Relaxed surfaces of PbTcO3 (C2/c)

Miller indices refer to the conventional cell with roughly a = 5.7 Å, b = 9.8 Å, c = 14.0 Å, beta = 92.5°. A slab's termination, or an adsorbate's site, needn't be the most stable one. Unless it was free, the lattice is the bulk crystal's, which may come from another functional.

A (021) slab (72 O, 24 Pb and 24 Tc atoms, net moment 4 μB), relaxed in r2SCAN with the first 50 atoms held:
120
Lattice="11.3698 0 0 2.011 14.7547 0 0 0 23.7271" pbc="T T F"
O 6.096 13.687 8.819
O 11.781 13.687 8.819
Tc 4.898 12.148 9.094
Tc 10.582 12.148 9.094
O 3.656 10.521 9.197
O 9.341 10.521 9.197
O 0.783 5.634 9.285
O 6.468 5.634 9.285
O 6.466 10.919 9.338
O 12.151 10.919 9.338
O 2.635 3.288 9.423
Pb 5.477 3.307 9.369
O 8.319 3.288 9.423
Pb 11.162 3.307 9.369
O 3.67 6.058 9.53
O 9.355 6.058 9.53
Pb 2.308 8.416 9.525
Pb 7.993 8.416 9.525
O 5.471 8.256 9.566
O 11.156 8.256 9.566
O 0.202 0.663 10.174
O 5.887 0.663 10.174
Pb 2.724 0.762 10.307
Pb 8.409 0.762 10.307
Tc 5.269 6.555 10.613
Tc 10.954 6.555 10.613
Pb 2.129 12.348 10.918
Pb 7.814 12.348 10.918
O 4.651 12.447 11.051
O 10.336 12.447 11.051
Pb 2.545 4.694 11.7
Pb 8.23 4.694 11.7
O 5.067 4.854 11.659
O 10.752 4.854 11.659
O 1.184 7.052 11.695
O 6.869 7.052 11.695
O 2.219 9.822 11.802
O 7.904 9.822 11.802
O 4.072 2.191 11.887
O 9.757 2.191 11.887
O 4.071 7.476 11.94
O 9.755 7.476 11.94
Pb 5.061 9.803 11.856
Pb 10.746 9.803 11.856
O 1.197 2.589 12.028
O 6.882 2.589 12.028
Tc 5.641 0.962 12.131
Tc 11.326 0.962 12.131
O 6.453 14.177 12.406
O 12.138 14.177 12.406
Pb 5.421 13.805 6.4
O 7.578 13.828 6.519
O 13.073 13.848 6.533
Pb 10.764 13.939 6.511
Tc 2.443 8.107 6.661
O 2.332 6.334 6.863
O 4.085 8.845 6.91
O 8.1 6.411 7.041
Pb 10.353 6.693 7.027
O 12.31 9.088 6.976
Pb 8.162 10.796 6.993
Pb 5.888 6.728 7.076
O 5.061 11.569 7.147
O 10.756 11.554 7.144
O 9.575 8.848 7.168
Pb 2.246 11.672 7.174
O 1.378 3.701 7.283
O 6.928 3.752 7.326
O 3.979 4.071 7.449
O 6.775 8.956 7.354
O 9.746 4.16 7.457
Tc 2.826 2.492 7.626
Tc 8.491 2.589 7.618
O 1.612 1.021 7.74
O 7.355 0.99 7.716
O 4.368 1.363 7.754
O 10.071 1.423 7.78
Tc 11.367 0.017 8.232
Tc 5.245 9.808 8.216
Tc 10.906 9.774 8.205
Tc 7.759 14.698 8.238
Tc 2.463 5.018 8.326
Tc 8.158 4.958 8.33
O 3.19 13.183 8.722
O 8.969 13.251 8.79
O 9.264 14.613 12.434
O 3.675 14.682 12.503
Tc 2.391 8.092 12.899
Tc 8.065 8.152 12.896
Tc 5.317 3.336 13.02
Tc 10.978 3.302 13.009
Tc 4.856 13.093 12.993
Tc 10.475 13.167 12.987
O 6.152 11.687 13.446
O 11.855 11.747 13.471
O 3.241 12.089 13.486
O 8.868 12.12 13.509
Tc 7.732 10.52 13.607
Tc 2.027 10.618 13.599
O 6.477 8.949 13.768
O 12.244 9.04 13.775
O 9.448 4.154 13.871
O 3.475 9.409 13.941
O 9.295 9.357 13.899
Pb 2.608 1.439 14.052
O 11.162 1.541 14.078
O 5.467 1.556 14.081
O 6.648 4.263 14.058
Pb 10.336 6.383 14.148
Pb 8.06 2.316 14.234
Pb 5.87 6.418 14.197
O 8.124 6.698 14.184
O 3.914 4.022 14.251
O 0.769 4.265 14.315
O 2.522 6.777 14.362
Tc 2.411 5.003 14.563
Pb 7.47 13.925 14.714
O 5.162 14.017 14.692
O 10.656 14.036 14.706
Pb 12.812 14.061 14.825
